Relaxed crystal structures

TiTe5 (Cmcm), relaxed in rev-vdW-DF2:
{"group": "Cmcm", "cell": {"a": 3.879, "b": 14.225, "c": 13.701}, "sites": [["Ti", "4c", 0, 0.1891, 0.25], ["Te", "4c", 0, 0.8396, 0.25], ["Te", "8f", 0, 0.2938, 0.0686], ["Te", "8f", 0, 0.4226, 0.6493]]}

TiSe5 (Cmcm), relaxed in rev-vdW-DF2:
{"group": "Cmcm", "cell": {"a": 3.572, "b": 13.362, "c": 12.19}, "sites": [["Ti", "4c", 0, 0.1831, 0.25], ["Se", "4c", 0, 0.8287, 0.25], ["Se", "8f", 0, 0.2862, 0.0641], ["Se", "8f", 0, 0.4301, 0.6527]]}

TiSe5 (Cmcm), relaxed in r2SCAN+rVV10:
{"group": "Cmcm", "cell": {"a": 3.567, "b": 13.468, "c": 12.188}, "sites": [["Ti", "4c", 0, 0.1818, 0.25], ["Se", "4c", 0, 0.8248, 0.25], ["Se", "8f", 0, 0.2839, 0.0634], ["Se", "8f", 0, 0.4314, 0.6543]]}
